Relaxed surfaces of MgTa2O6 (P42/mnm)

Miller indices refer to the conventional cell with roughly a = 4.7 Å, c = 9.2 Å. A slab's termination, or an adsorbate's site, needn't be the most stable one. Unless it was free, the lattice is the bulk crystal's, which may come from another functional.

A (100) slab with H added as an adsorbate (HMg8O48Ta16, net moment 0.3 μB), relaxed in RPBE with the first 42 atoms held:
73
Lattice="-9.6288 0 0 -4.8144 -9.3071 0 0 0 24.078" pbc="T T F"
O -12.578 -6.364 6.1
O -7.764 -6.364 6.1
O -7.764 -2.943 6.1
O -2.949 -2.943 6.1
O -8.108 0 6.247
O -3.294 0 6.247
Mg -7.344 -4.654 7.106
Mg -2.53 -4.654 7.106
Ta -12.237 -7.759 7.223
Ta -7.422 -7.759 7.223
Ta -7.422 -1.549 7.223
Ta -2.608 -1.549 7.223
O -6.169 0 7.859
O -1.354 0 7.859
O -10.983 -6.333 8.116
O -6.169 -6.333 8.116
O -10.983 -2.975 8.116
O -6.169 -2.975 8.116
O -13.49 -7.675 8.638
O -8.676 -7.675 8.638
O -8.676 -1.632 8.638
O -3.862 -1.632 8.638
O -8.757 -4.654 8.7
O -3.942 -4.654 8.7
Mg -4.966 0 9.538
Mg -0.152 0 9.538
Ta -9.749 -6.196 9.587
Ta -4.934 -6.196 9.587
Ta -9.749 -3.111 9.587
Ta -4.934 -3.111 9.587
O -10.667 -7.656 10.544
O -5.853 -7.656 10.544
O -10.622 -4.654 10.492
O -5.807 -4.654 10.492
O -5.853 -1.651 10.544
O -1.039 -1.651 10.544
O -8.26 -6.305 11.034
O -3.446 -6.305 11.034
O -8.26 -3.002 11.034
O -3.446 -3.002 11.034
O -8.214 0 11.086
O -3.4 0 11.086
Ta -12.117 -7.765 11.944
Ta -2.488 -1.541 11.944
Ta -7.355 -7.762 11.981
Mg -7.37 -4.653 12.033
Mg -2.561 -4.654 12.022
Ta -7.356 -1.544 11.981
O -11.183 -9.298 12.894
O -1.554 -0.01 12.894
O -11.12 -6.285 12.957
O -6.265 -6.29 12.953
O -11.121 -3.022 12.957
O -6.265 -3.018 12.952
O -13.429 -7.68 13.472
O -8.614 -7.623 13.456
O -8.614 -1.685 13.456
O -3.799 -1.626 13.472
O -8.568 -4.654 13.747
O -3.823 -4.654 13.776
Ta -4.931 -6.318 14.283
Ta -4.93 -2.989 14.28
Ta -9.836 -6.207 14.359
Ta -9.836 -3.101 14.359
Mg -9.801 -9.278 14.477
Mg -0.171 -0.03 14.477
O -10.527 -4.654 15.332
O -10.177 -7.586 15.512
O -5.421 -7.575 15.508
O -5.569 -4.653 15.483
O -10.177 -1.723 15.512
O -5.423 -1.736 15.507
H -6.179 -4.649 16.236
